Relaxed point defects in Ba2Sb2S5 (Pca21)

Each is one defect in a periodic cell, named by the atoms that it adds and removes. Nearby atoms may have rearranged, and its site needn't be the most stable one. Unless it was free, the lattice is the bulk crystal's, which may come from another functional.

Sb in place of one S atom (Ba16S39Sb17, charge +5), loosely relaxed in r2SCAN+rVV10:
72
Lattice="0 9.3036 0 0 0 12.2001 18.1248 0 0" pbc="T T T"
S 7.704 1.913 0.034
Ba 10.316 0.033 0.066
Ba 1.505 0.063 0.094
Ba 10.424 4.642 0.202
Ba 1.436 4.69 0.151
Sb 4.358 2.497 0.965
Sb 13.482 6.844 1.149
S 13.667 4.44 1.182
S 4.542 4.875 1.193
S 14.246 0.798 1.388
S 5.126 8.553 1.359
Sb 16.006 8.445 1.796
Sb 6.714 1.081 2.122
S 11.173 2.264 2.148
S 2.343 2.181 2.228
S 2.034 7.056 2.2
Sb 15.81 2.721 2.342
S 11.411 7.178 2.267
Sb 6.725 6.753 2.381
S 17.519 0.786 2.85
S 8.408 8.652 2.836
Sb 9.09 2.597 3.323
S 18.075 4.35 3.306
S 9.036 5.009 3.314
Sb 18.106 6.764 3.427
Ba 12.188 4.602 4.149
Ba 3.172 4.643 4.206
Ba 3.281 9.091 4.242
Ba 12.29 0.266 4.266
S 14.789 2.512 4.53
S 5.731 6.831 4.595
S 14.592 7.031 4.659
S 5.343 2.248 5.096
S 9.938 2.269 5.572
S 0.873 7.042 5.675
Ba 16.599 0.166 5.91
S 1.327 1.783 6.036
Ba 7.708 9.248 6.079
Ba 7.717 4.655 6.25
Ba 16.657 4.667 6.169
S 10.833 7.295 6.155
Sb 13.464 6.856 6.833
S 13.504 4.516 7.173
S 4.505 4.942 7.306
S 4.214 8.612 7.349
S 12.979 0.853 7.428
Sb 4.603 2.48 7.378
Sb 2.298 0.878 8.027
S 15.924 2.342 8.24
Sb 2.887 6.636 8.288
S 7.018 7.036 8.257
S 15.805 7.319 8.329
S 6.689 2.191 8.41
Sb 11.322 2.647 8.417
Sb 11.407 8.402 8.359
S 9.629 0.716 8.876
S 0.558 4.88 9.038
Sb 17.991 2.485 9.404
S 9.106 4.27 9.398
Sb 9.08 6.683 9.437
Sb 17.951 7.272 9.385
Ba 14.599 0.333 10.344
Ba 14.704 4.696 10.319
Ba 6.03 4.645 10.517
Ba 5.92 9.118 10.473
S 3.455 6.9 10.602
S 12.3 2.531 10.653
S 3.462 2.29 10.847
S 12.63 7.107 11.058
S 17.153 2.349 11.628
S 8.179 6.962 11.668
S 17.128 7.196 11.693

Sb in place of one S atom (Ba16S39Sb17, charge -1), relaxed in r2SCAN+rVV10:
72
Lattice="0 9.3036 0 0 0 12.2001 18.1248 0 0" pbc="T T T"
Ba 10.447 4.582 0.137
Ba 1.324 0.036 0.159
Ba 1.417 4.766 0.158
Sb 4.368 2.486 1.016
Sb 13.432 6.842 0.965
S 13.642 4.462 1.142
S 4.619 4.853 1.204
S 14.244 0.737 1.333
S 5.172 8.596 1.382
Sb 6.829 1.141 1.968
Sb 15.855 8.194 2.05
S 11.228 2.222 2.155
S 2.206 7.072 2.24
S 11.394 7.16 2.166
S 2.362 2.195 2.279
Sb 15.807 2.517 2.363
Sb 6.752 6.825 2.39
S 17.512 0.67 2.83
S 8.47 8.67 2.822
S 18.119 4.351 3.315
S 9.087 4.96 3.278
Sb 9.151 2.559 3.351
Sb 0.095 6.751 3.366
Ba 12.255 4.655 4.197
Ba 12.335 0.148 4.281
Ba 3.199 4.631 4.286
Ba 3.318 9.173 4.363
S 14.795 2.428 4.58
S 5.775 6.904 4.615
S 5.732 2.274 4.709
S 14.61 6.98 4.768
S 10.053 2.318 5.585
S 0.908 7.033 5.614
S 1.321 1.964 5.927
Ba 16.778 0.106 6.048
S 10.332 7.416 5.962
Ba 7.738 9.264 6.095
Ba 16.763 4.641 6.276
Ba 7.673 4.665 6.254
Sb 4.718 2.383 6.998
Sb 13.686 6.775 7.034
S 13.493 4.397 7.232
S 4.553 4.76 7.225
S 12.957 0.697 7.436
S 3.893 8.575 7.483
Sb 2.209 1.116 8.106
Sb 11.311 8.165 8.094
S 15.717 7.179 8.223
S 6.715 2.079 8.299
S 15.976 2.326 8.296
S 6.892 7.034 8.276
Sb 11.387 2.479 8.465
Sb 2.368 6.717 8.533
S 9.671 0.627 8.917
Sb 0.319 8.613 9.08
S 9.062 4.307 9.375
S 0.003 5.052 9.419
Sb 8.97 6.711 9.448
Sb 18.079 2.608 9.482
Ba 5.851 4.581 10.314
Ba 14.955 4.702 10.317
Ba 14.908 0.191 10.38
Ba 5.712 9.107 10.374
S 12.384 2.397 10.686
S 3.416 6.819 10.752
S 12.544 7.03 10.885
S 3.436 2.3 10.953
S 17.161 2.45 11.734
S 8.106 6.944 11.697
S 7.761 1.868 12.002
S 16.843 7.426 12.142
Ba 10.359 0.016 12.163

Sb in place of one S atom (Ba16S39Sb17, charge +2, atomic moments summing to 0.6 μB), loosely relaxed in r2SCAN+rVV10:
72
Lattice="0 9.3036 0 0 0 12.2001 18.1248 0 0" pbc="T T T"
Ba 10.514 4.63 0.135
Ba 1.282 4.819 0.19
Ba 1.231 0.237 0.346
Sb 4.347 2.591 0.91
S 4.531 4.987 0.932
Sb 13.436 6.862 0.995
S 13.668 4.484 1.181
S 14.238 0.774 1.376
S 5.117 8.615 1.358
Sb 6.748 1.158 1.998
S 11.216 2.264 2.134
Sb 15.839 8.247 2.06
S 2.14 7.096 2.241
S 11.398 7.187 2.185
S 2.416 2.318 2.295
Sb 6.734 6.827 2.334
Sb 15.779 2.584 2.392
S 8.415 8.708 2.764
S 17.487 0.731 2.895
Sb 9.137 2.605 3.297
S 9.055 5.011 3.259
S 0.017 4.354 3.356
Sb 0.07 6.747 3.431
Ba 3.3 4.698 4.201
Ba 12.233 4.71 4.246
Ba 12.311 0.198 4.27
Ba 3.306 9.143 4.292
S 14.76 2.483 4.597
S 5.774 6.869 4.573
S 14.648 7.032 4.8
S 5.537 2.164 4.855
S 10 2.313 5.543
S 0.922 7.023 5.7
Ba 16.636 0.146 5.957
S 10.437 7.385 5.985
S 1.305 1.773 6.051
Ba 7.795 9.197 6.062
Ba 7.754 4.658 6.23
Ba 16.742 4.606 6.287
Sb 13.821 6.869 7.098
Sb 4.701 2.36 7.156
S 13.64 4.5 7.307
S 4.637 4.736 7.269
S 13.015 0.715 7.427
S 3.936 8.358 7.379
Sb 2.268 0.837 8.071
Sb 11.359 8.202 8.117
Sb 2.38 6.416 8.159
S 6.741 1.965 8.321
S 16.056 2.211 8.314
S 6.902 6.994 8.279
S 15.91 7.276 8.312
Sb 11.448 2.514 8.44
S 9.72 0.673 8.878
S 9.168 4.309 9.325
S 0.105 4.952 9.313
Sb 9.002 6.72 9.426
Sb 0.422 8.1 9.362
Sb 0.01 2.515 9.5
Ba 6.14 4.412 10.339
Ba 14.947 4.689 10.342
Ba 14.784 0.221 10.421
Ba 5.725 9.052 10.419
S 2.584 7.355 10.571
S 12.403 2.439 10.675
S 3.412 2.254 10.865
S 12.572 7.037 10.908
S 17.143 2.472 11.72
S 8.122 6.918 11.672
S 7.707 1.855 12.039
S 16.87 7.481 12.144
Ba 10.36 0.035 12.167

Sb in place of one S atom (Ba16S39Sb17, charge +4, atomic moments summing to 0.6 μB), loosely relaxed in r2SCAN+rVV10:
72
Lattice="0 9.3036 0 0 0 12.2001 18.1248 0 0" pbc="T T T"
Ba 10.365 0.054 0.072
Ba 1.377 4.687 0.206
Ba 10.491 4.43 0.338
Sb 13.278 6.829 0.811
Sb 4.287 2.376 0.963
S 13.658 4.495 1.13
S 14.213 0.718 1.272
S 4.571 4.743 1.251
S 5.233 8.454 1.376
Sb 15.79 8.128 1.905
Sb 6.739 1.091 2.072
S 2.256 2.057 2.165
Sb 6.94 6.756 2.21
S 2.122 7.051 2.165
S 11.426 7.158 2.248
S 11.249 2.145 2.254
Sb 15.781 2.458 2.318
S 17.419 0.536 2.751
S 8.401 8.636 2.92
S 18.058 4.317 3.219
S 9.129 4.921 3.272
Sb 0.041 6.724 3.331
Sb 9.154 2.505 3.399
Ba 3.034 4.505 4.096
Ba 12.363 4.609 4.171
Ba 12.431 0.132 4.29
Ba 3.278 9.116 4.257
S 14.837 2.385 4.555
S 5.529 2.367 4.858
S 5.606 6.654 4.851
S 14.627 6.978 4.85
S 10.053 2.273 5.63
S 0.96 6.942 5.584
S 10.231 7.492 5.797
S 1.353 1.925 5.89
Ba 16.808 0.014 6.051
Ba 16.66 4.621 6.137
Ba 7.631 0.108 6.213
Ba 8.255 4.808 6.323
Sb 4.789 3.03 7.057
Sb 4.809 6.464 7.142
Sb 13.692 6.754 7.099
S 13.47 4.376 7.261
S 4.266 8.955 7.377
S 12.891 0.618 7.503
Sb 11.186 8.148 7.919
Sb 2.38 1.277 7.981
S 16.072 2.332 8.231
S 6.723 2.455 8.304
S 15.691 7.142 8.331
S 6.905 6.902 8.368
Sb 11.347 2.418 8.546
Sb 1.923 6.699 8.657
S 0.643 8.832 8.868
S 9.595 0.575 8.969
Sb 0.022 2.675 9.382
S 0.001 5.187 9.467
S 9.226 4.271 9.578
Sb 9.408 6.609 9.84
Ba 14.83 4.634 10.31
Ba 14.879 0.209 10.351
Ba 5.796 9.191 10.413
Ba 6.069 4.545 10.65
S 12.38 2.313 10.731
S 3.233 6.874 10.669
S 3.467 2.279 10.849
S 11.992 6.822 10.797
S 17.219 2.425 11.579
S 8.017 6.874 11.943
S 16.795 7.411 12.011
S 7.734 1.882 12.156
Ba 1.264 9.248 12.18

S in place of one Ba atom (Ba15S41Sb16, charge +2), relaxed in r2SCAN+rVV10:
72
Lattice="0 9.3036 0 0 0 12.2001 18.1248 0 0" pbc="T T T"
S 7.652 1.919 0.011
Ba 1.475 4.796 0.086
Ba 10.434 4.594 0.157
Sb 13.352 6.818 0.959
Sb 4.464 2.671 1.099
S 4.595 4.993 1.128
S 13.651 4.453 1.181
S 14.174 0.683 1.325
S 5.163 8.61 1.498
Sb 15.794 8.117 1.948
S 2.152 7.198 2.068
Sb 6.805 1.083 2.161
S 11.192 2.256 2.168
S 11.355 7.177 2.193
Sb 15.709 2.407 2.34
S 2.336 2.188 2.399
Sb 6.778 6.787 2.495
S 17.466 0.586 2.783
S 8.508 8.696 2.807
S 0.033 4.307 3.096
S 9.077 5.036 3.298
Sb 0.162 6.881 3.285
Sb 9.139 2.635 3.362
S 1.973 3.784 3.624
Ba 12.256 4.688 4.241
Ba 12.292 0.169 4.298
Ba 3.388 8.862 4.42
S 14.783 2.417 4.572
S 5.965 6.976 4.735
S 5.495 2.119 4.831
S 14.613 7.017 4.806
S 10.023 2.385 5.598
S 0.834 6.98 5.563
S 1.296 1.637 6.008
S 10.365 7.417 6.005
Ba 16.723 0.02 6.073
Ba 7.777 0.016 6.173
Ba 16.707 4.644 6.228
Ba 7.731 4.752 6.281
Sb 4.635 2.652 7.048
Sb 13.743 6.819 7.1
S 13.558 4.437 7.281
S 4.568 4.978 7.347
S 12.963 0.746 7.43
S 3.982 8.564 7.573
Sb 2.28 1.03 8.077
Sb 11.319 8.226 8.112
S 16.056 2.278 8.257
S 6.947 7.071 8.325
S 15.778 7.156 8.302
S 6.558 2.11 8.363
Sb 2.389 6.733 8.45
Sb 11.377 2.527 8.481
S 9.64 0.675 8.91
S 0.684 8.634 8.946
S 0.044 5.05 9.322
Sb 18.117 2.654 9.426
S 9.048 4.29 9.382
Sb 9.005 6.703 9.508
Ba 14.791 0.199 10.338
Ba 14.934 4.698 10.343
Ba 5.901 4.621 10.356
Ba 5.78 9.094 10.497
S 12.371 2.425 10.695
S 3.331 6.868 10.679
S 12.49 7.012 10.888
S 3.486 2.229 11.072
S 17.234 2.423 11.667
S 8.1 6.932 11.743
S 16.751 7.422 12.007
Ba 1.22 9.292 12.131
Ba 10.319 0.046 12.185

S in place of one Ba atom (Ba15S41Sb16, charge -2), loosely relaxed in r2SCAN+rVV10:
72
Lattice="0 9.3036 0 0 0 12.2001 18.1248 0 0" pbc="T T T"
Ba 10.354 0.051 0.044
Ba 1.595 4.628 0.062
Ba 10.412 4.636 0.211
S 0.239 7.425 0.195
Sb 4.331 2.39 0.957
Sb 13.386 6.88 1.02
S 13.567 4.507 1.191
S 4.855 4.728 1.194
S 14.112 0.811 1.41
S 5.235 8.555 1.401
Sb 6.785 1.157 1.976
S 2.347 2.213 2.221
S 11.195 2.273 2.207
Sb 15.693 8.349 2.21
S 2.49 6.835 2.253
S 11.37 7.221 2.253
Sb 15.797 2.641 2.405
Sb 6.806 6.824 2.429
S 17.409 0.728 2.86
S 8.479 8.729 2.858
Sb 0.221 6.806 3
S 18.001 4.379 3.185
Sb 9.13 2.588 3.412
S 9.106 4.994 3.369
Ba 3.254 9.118 4.217
Ba 12.371 0.247 4.327
Ba 3.172 4.571 4.273
Ba 12.266 4.729 4.272
S 14.776 2.551 4.627
S 5.818 6.914 4.647
S 5.649 2.219 4.814
S 14.634 7.095 4.851
S 0.926 6.969 5.443
S 10.061 2.346 5.641
S 1.333 1.915 5.996
S 10.403 7.457 5.991
Ba 7.751 9.266 6.095
Ba 16.932 9.291 6.112
Ba 16.827 4.637 6.226
Ba 7.667 4.681 6.295
Sb 4.725 2.414 7.095
S 4.576 4.803 7.229
Sb 13.787 6.881 7.15
S 13.539 4.508 7.314
S 3.913 8.607 7.404
S 12.958 0.767 7.495
Sb 11.338 8.215 8.135
Sb 2.218 1.071 8.161
S 16.001 2.226 8.21
S 6.763 2.08 8.309
S 6.929 7.076 8.288
Sb 2.39 6.739 8.373
S 15.805 7.229 8.359
Sb 11.356 2.537 8.503
S 0.651 8.56 8.826
S 9.683 0.671 8.962
S 0.039 4.9 9.306
S 9.099 4.361 9.398
Sb 8.99 6.769 9.482
Sb 17.99 2.508 9.57
Ba 5.909 4.574 10.335
Ba 14.943 4.734 10.325
Ba 14.748 0.348 10.388
Ba 5.629 9.096 10.408
S 3.486 6.685 10.533
S 12.321 2.485 10.74
S 3.596 2.342 10.835
S 12.481 7.081 10.942
S 16.858 2.534 11.7
S 8.122 6.982 11.727
S 7.771 1.86 12.036
S 16.333 7.46 12.079

S in place of one Ba atom (Ba15S41Sb16, charge -4), loosely relaxed in r2SCAN+rVV10:
72
Lattice="0 9.3036 0 0 0 12.2001 18.1248 0 0" pbc="T T T"
Ba 1.307 5.079 0.023
Ba 10.278 0.085 0.086
Sb 3.686 1.84 0.159
Ba 10.47 4.674 0.229
Sb 13.403 6.93 1.052
S 13.606 4.543 1.229
S 5.183 8.491 1.379
S 14.244 0.713 1.481
S 5.368 4.746 1.491
Sb 6.579 1.207 1.871
S 2.285 2.476 1.977
Sb 15.95 8.13 2.066
S 11.146 2.34 2.207
S 11.351 7.239 2.249
Sb 6.708 6.64 2.301
S 2.299 6.984 2.275
Sb 15.87 2.459 2.486
S 8.446 9.135 2.847
S 17.516 0.606 2.948
Sb 8.999 2.688 3.329
Sb 0.163 6.635 3.309
S 0.036 4.246 3.43
S 9.177 5.133 3.475
Ba 3.478 4.601 4.03
Ba 2.96 0.052 4.25
Ba 12.268 0.244 4.311
Ba 12.23 4.706 4.273
S 5.812 6.848 4.581
S 14.791 2.416 4.688
S 14.613 7.049 4.826
S 5.46 2.065 4.89
S 9.918 2.289 5.57
S 0.804 7.05 5.574
S 10.379 7.465 6.008
Ba 7.627 9.206 6.039
Ba 16.829 0.056 6.203
S 1.203 1.921 6.246
Ba 16.848 4.505 6.347
Ba 7.602 4.593 6.278
S 4.574 4.784 7.086
Sb 13.745 6.84 7.107
Sb 4.511 2.378 7.181
S 13.545 4.459 7.306
S 3.891 8.497 7.385
S 12.972 0.737 7.468
Sb 11.334 8.217 8.138
S 6.626 2.047 8.324
Sb 2.513 6.535 8.317
S 6.94 6.959 8.28
S 15.964 2.195 8.412
S 15.728 7.194 8.365
Sb 11.378 2.505 8.505
Sb 2.171 0.812 8.601
S 0.576 8.275 8.801
S 9.671 0.664 8.951
S 18.1 4.906 9.3
S 9.163 4.308 9.406
Sb 9.015 6.72 9.448
Sb 18.036 2.519 9.68
Ba 14.948 4.74 10.393
S 3.629 6.53 10.424
Ba 5.622 8.949 10.38
S 3.178 3.315 10.534
Ba 6.038 4.466 10.543
Ba 14.878 0.218 10.55
S 12.357 2.448 10.737
S 12.487 7.094 10.967
S 2.469 0.078 11.325
S 8.165 6.949 11.713
S 16.942 2.637 11.828
S 7.71 1.813 11.959
S 16.732 7.384 12.078

S in place of one Ba atom (Ba15S41Sb16, charge +1, atomic moments summing to 0.7 μB), relaxed in r2SCAN+rVV10:
72
Lattice="0 9.3036 0 0 0 12.2001 18.1248 0 0" pbc="T T T"
Ba 1.484 4.794 0.079
Ba 10.423 4.59 0.167
Sb 13.358 6.819 0.955
Sb 4.458 2.66 1.084
S 4.588 4.984 1.111
S 13.652 4.455 1.173
S 14.178 0.684 1.332
S 5.164 8.61 1.474
Sb 15.795 8.113 1.95
Sb 6.816 1.096 2.138
S 2.16 7.214 2.067
S 11.212 2.255 2.178
S 11.364 7.168 2.192
S 2.327 2.188 2.402
Sb 15.712 2.409 2.351
Sb 6.785 6.811 2.492
S 17.466 0.588 2.784
S 8.522 8.703 2.811
S 0.03 4.321 3.091
S 9.087 5.022 3.309
Sb 0.166 6.893 3.279
Sb 9.153 2.619 3.378
S 1.965 3.785 3.622
Ba 12.256 4.683 4.24
Ba 12.297 0.167 4.307
Ba 3.404 8.898 4.411
S 14.789 2.406 4.587
S 5.964 6.998 4.732
S 5.547 2.167 4.849
S 14.639 7.007 4.798
S 10.049 2.382 5.612
S 0.847 6.978 5.552
S 1.293 1.633 6.033
S 10.367 7.428 6.003
Ba 16.74 0.019 6.091
Ba 7.783 0.029 6.174
Ba 16.714 4.641 6.252
Ba 7.691 4.738 6.277
Sb 4.624 2.618 7.053
Sb 13.743 6.832 7.087
S 13.559 4.45 7.271
S 12.965 0.749 7.442
S 4.563 4.958 7.351
S 3.974 8.54 7.54
Sb 2.277 1.004 8.113
Sb 11.319 8.225 8.12
S 16.015 2.271 8.265
S 6.942 7.081 8.328
S 15.777 7.161 8.298
S 6.572 2.114 8.361
Sb 2.377 6.728 8.435
Sb 11.38 2.53 8.491
S 9.653 0.681 8.925
S 0.633 8.6 8.932
S 0.032 5.012 9.342
Sb 18.088 2.611 9.438
S 9.055 4.305 9.391
Sb 9.005 6.718 9.5
Ba 14.789 0.196 10.342
Ba 5.899 4.623 10.339
Ba 14.936 4.695 10.337
Ba 5.766 9.109 10.48
S 12.377 2.426 10.707
S 3.316 6.876 10.67
S 12.489 7.011 10.887
S 3.457 2.253 11.066
S 17.198 2.41 11.685
S 8.102 6.946 11.736
S 16.756 7.417 12.007
Ba 1.212 9.291 12.1
Ba 10.316 0.048 12.196
S 7.671 1.922 12.175

S in place of one Ba atom (Ba15S41Sb16, charge -1, atomic moments summing to 0.7 μB), loosely relaxed in r2SCAN+rVV10:
72
Lattice="0 9.3036 0 0 0 12.2001 18.1248 0 0" pbc="T T T"
Ba 10.339 0.049 0.044
Ba 1.596 4.597 0.048
Ba 10.408 4.633 0.204
S 0.281 7.469 0.246
Sb 4.328 2.395 0.955
Sb 13.402 6.868 1.062
S 13.575 4.49 1.195
S 4.841 4.735 1.193
S 5.222 8.549 1.393
S 14.129 0.748 1.481
Sb 6.78 1.139 1.984
S 2.348 2.217 2.232
S 11.194 2.271 2.198
Sb 15.767 8.336 2.195
S 2.51 6.824 2.251
S 11.368 7.215 2.252
Sb 15.775 2.641 2.418
Sb 6.803 6.821 2.421
S 17.412 0.744 2.896
S 8.481 8.727 2.852
Sb 0.265 6.758 3.023
S 18.024 4.362 3.169
Sb 9.122 2.592 3.393
S 9.094 4.998 3.354
Ba 3.276 9.137 4.219
Ba 12.328 0.247 4.34
Ba 3.244 4.555 4.269
Ba 12.245 4.729 4.265
S 14.77 2.558 4.637
S 5.815 6.902 4.64
S 5.634 2.211 4.826
S 14.66 7.137 4.778
S 0.883 7.01 5.423
S 10.036 2.344 5.628
S 1.337 1.915 6.001
S 10.395 7.448 6.013
Ba 16.893 0.043 6.13
Ba 7.745 9.26 6.096
Ba 16.808 4.646 6.23
Ba 7.675 4.681 6.296
Sb 4.725 2.41 7.116
Sb 13.788 6.912 7.098
S 4.575 4.799 7.24
S 13.548 4.542 7.272
S 3.907 8.599 7.411
S 12.955 0.77 7.489
Sb 11.34 8.212 8.145
Sb 2.215 1.065 8.163
S 15.981 2.255 8.218
S 6.769 2.076 8.316
S 6.928 7.07 8.288
S 15.787 7.244 8.342
Sb 2.373 6.738 8.355
Sb 11.358 2.539 8.498
S 0.643 8.545 8.828
S 9.692 0.663 8.95
S 0.042 4.912 9.31
S 9.104 4.353 9.393
Sb 8.99 6.759 9.475
Sb 17.976 2.515 9.574
Ba 5.918 4.568 10.337
Ba 14.913 4.731 10.306
Ba 14.729 0.356 10.38
Ba 5.632 9.086 10.408
S 3.443 6.669 10.518
S 12.326 2.492 10.736
S 3.598 2.332 10.836
S 12.528 7.101 10.979
S 16.843 2.543 11.704
S 8.124 6.979 11.719
S 7.752 1.857 12.047
S 16.394 7.458 12.062

S in place of one Ba atom (Ba15S41Sb16, charge -3, atomic moments summing to 0.7 μB), loosely relaxed in r2SCAN+rVV10:
72
Lattice="0 9.3036 0 0 0 12.2001 18.1248 0 0" pbc="T T T"
Ba 10.33 0.08 0.102
Sb 3.828 1.939 0.235
Ba 10.46 4.647 0.225
Ba 1.043 4.937 0.151
Sb 13.402 6.884 1.034
S 13.6 4.501 1.202
S 5.215 8.535 1.371
S 14.21 0.657 1.453
S 5.383 4.734 1.546
Sb 6.667 1.218 1.923
S 2.33 2.316 2.026
Sb 15.938 8.109 2.041
S 11.153 2.35 2.234
S 2.305 6.913 2.225
S 11.357 7.201 2.244
Sb 6.712 6.644 2.339
Sb 15.8 2.423 2.454
S 17.485 0.605 2.897
S 8.491 9.111 2.879
Sb 0.193 6.667 3.333
Sb 9.011 2.701 3.353
S 18.114 4.268 3.375
S 9.13 5.145 3.477
Ba 3.439 4.552 4.062
Ba 3.207 9.193 4.194
Ba 12.242 0.219 4.309
Ba 12.219 4.699 4.266
S 5.778 6.894 4.608
S 14.762 2.388 4.672
S 14.62 7.015 4.809
S 5.557 2.132 4.914
S 9.914 2.319 5.598
S 0.897 6.988 5.597
S 1.292 1.829 6.036
S 10.358 7.435 6.019
Ba 16.831 0.007 6.115
Ba 7.677 9.226 6.075
Ba 16.772 4.533 6.305
Ba 7.601 4.638 6.296
Sb 13.738 6.834 7.088
Sb 4.601 2.429 7.184
S 4.522 4.816 7.17
S 13.518 4.452 7.298
S 3.879 8.497 7.441
S 12.944 0.732 7.464
Sb 11.328 8.2 8.142
Sb 2.185 0.94 8.258
S 15.991 2.161 8.319
S 6.918 6.966 8.324
S 15.738 7.177 8.321
S 6.655 2.1 8.389
Sb 2.362 6.651 8.444
Sb 11.352 2.49 8.509
S 0.555 8.418 8.768
S 9.654 0.633 8.962
S 18.056 4.902 9.291
S 9.126 4.303 9.434
Sb 9.017 6.709 9.469
Sb 18.021 2.5 9.643
Ba 14.896 4.714 10.347
Ba 5.8 9.01 10.406
Ba 14.864 0.189 10.492
S 3.102 3.409 10.642
Ba 6.024 4.527 10.613
S 12.354 2.427 10.728
S 3.361 6.745 10.69
S 12.481 7.068 10.954
S 2.739 0.154 11.158
S 8.172 6.961 11.737
S 16.865 2.573 11.769
S 7.771 1.866 12.004
S 16.713 7.348 12.054

S in place of one Sb atom (Ba16S41Sb15, charge +1), relaxed in r2SCAN+rVV10:
72
Lattice="0 9.3036 0 0 0 12.2001 18.1248 0 0" pbc="T T T"
Ba 10.47 4.65 0.156
Ba 1.28 4.709 0.155
S 4.12 2.497 0.862
Sb 13.411 6.865 1.022
S 4.515 4.466 1.105
S 13.64 4.488 1.2
S 14.297 0.732 1.377
S 5.059 8.679 1.371
Sb 6.641 1.296 1.951
S 2.47 2.115 2.012
Sb 15.903 8.17 2.019
S 11.164 2.259 2.151
S 2.239 6.993 2.181
S 11.368 7.215 2.211
Sb 15.874 2.497 2.4
Sb 6.655 6.941 2.367
S 17.616 0.642 2.809
S 8.277 8.838 2.779
Sb 9.084 2.626 3.316
S 0.104 4.247 3.348
S 9.024 5.031 3.253
Sb 0.153 6.662 3.362
Ba 12.233 4.7 4.231
Ba 12.376 0.205 4.283
Ba 3.23 4.599 4.308
Ba 3.297 9.102 4.327
S 14.876 2.389 4.61
S 5.728 6.919 4.61
S 5.573 2.268 4.831
S 14.692 7.024 4.789
S 9.983 2.361 5.549
S 1.01 6.954 5.605
S 10.376 7.441 5.959
Ba 16.86 0.024 6.094
S 1.388 1.885 6.085
Ba 7.774 9.294 6.12
Ba 16.731 4.608 6.274
Ba 7.704 4.715 6.256
Sb 4.725 2.449 7.122
Sb 13.785 6.852 7.064
S 13.545 4.477 7.255
S 4.518 4.833 7.304
S 12.963 0.743 7.445
S 3.916 8.55 7.501
Sb 11.344 8.197 8.091
Sb 2.32 1.078 8.21
S 6.751 2.116 8.329
S 15.96 2.233 8.271
S 6.926 7.049 8.273
S 15.8 7.179 8.3
Sb 11.39 2.511 8.475
Sb 2.34 6.75 8.507
S 9.684 0.652 8.907
S 0.637 8.634 8.927
Sb 18.039 2.559 9.436
S 9.089 4.343 9.392
S 18.108 4.967 9.394
Sb 8.999 6.745 9.464
Ba 5.961 4.562 10.335
Ba 14.899 4.685 10.336
Ba 14.827 0.172 10.396
Ba 5.776 9.069 10.398
S 12.366 2.422 10.702
S 3.313 6.831 10.741
S 12.536 7.054 10.937
S 3.473 2.214 11.061
S 17.193 2.293 11.682
S 8.069 6.97 11.7
S 7.624 1.926 12.02
S 16.813 7.35 12.08
Ba 10.313 0.063 12.168
Ba 1.288 9.164 12.174

S in place of one Sb atom (Ba16S41Sb15, charge -1), loosely relaxed in r2SCAN+rVV10:
72
Lattice="0 9.3036 0 0 0 12.2001 18.1248 0 0" pbc="T T T"
Ba 10.23 0.071 0.017
Ba 1.495 4.466 0.082
Ba 10.449 4.664 0.172
S 4.266 2.891 0.921
Sb 13.396 6.893 1
S 13.621 4.513 1.192
S 14.255 0.733 1.368
S 5.02 8.721 1.396
S 5.283 4.561 1.72
Sb 6.484 1.445 1.917
Sb 15.907 8.187 1.988
S 2.657 2.242 2.066
S 2.276 6.89 2.135
S 11.126 2.287 2.161
S 11.356 7.241 2.205
Sb 15.861 2.492 2.373
Sb 6.658 7.062 2.437
S 17.6 0.638 2.762
S 8.259 8.991 2.79
S 0.041 4.256 3.231
Sb 9.032 2.682 3.333
S 9.061 5.094 3.33
Sb 0.157 6.652 3.256
Ba 12.208 4.726 4.231
Ba 12.347 0.233 4.278
Ba 3.202 4.534 4.334
Ba 3.246 9.148 4.304
S 14.871 2.39 4.594
S 5.744 7.027 4.687
S 14.666 7.049 4.775
S 5.565 2.23 4.909
S 0.967 6.936 5.535
S 9.971 2.366 5.559
S 1.28 1.991 5.758
Ba 16.92 0.044 6.045
S 10.376 7.447 5.951
Ba 7.741 9.285 6.116
Ba 16.827 4.528 6.229
Ba 7.638 4.698 6.292
Sb 13.807 6.852 7.061
Sb 4.693 2.408 7.194
S 13.57 4.475 7.237
S 4.522 4.793 7.333
S 12.943 0.725 7.453
S 3.906 8.52 7.527
Sb 11.333 8.169 8.094
Sb 2.236 1.087 8.163
S 15.926 2.199 8.252
S 6.898 7.038 8.316
S 15.828 7.17 8.28
S 6.753 2.085 8.354
Sb 11.377 2.503 8.482
Sb 2.355 6.726 8.507
S 9.695 0.642 8.934
S 0.634 8.534 9.012
Sb 18.018 2.473 9.432
S 9.062 4.341 9.414
S 0.004 4.878 9.389
Sb 8.96 6.747 9.5
Ba 14.945 4.682 10.326
Ba 14.814 0.162 10.389
Ba 5.645 9.086 10.405
S 3.248 1.867 10.533
Ba 5.887 4.444 10.486
S 12.363 2.438 10.706
S 3.353 6.687 10.752
S 12.498 7.051 10.919
S 17.156 2.261 11.686
S 8.058 6.939 11.748
S 7.597 1.932 11.996
S 16.79 7.412 12.043
Ba 1.426 9.17 12.165
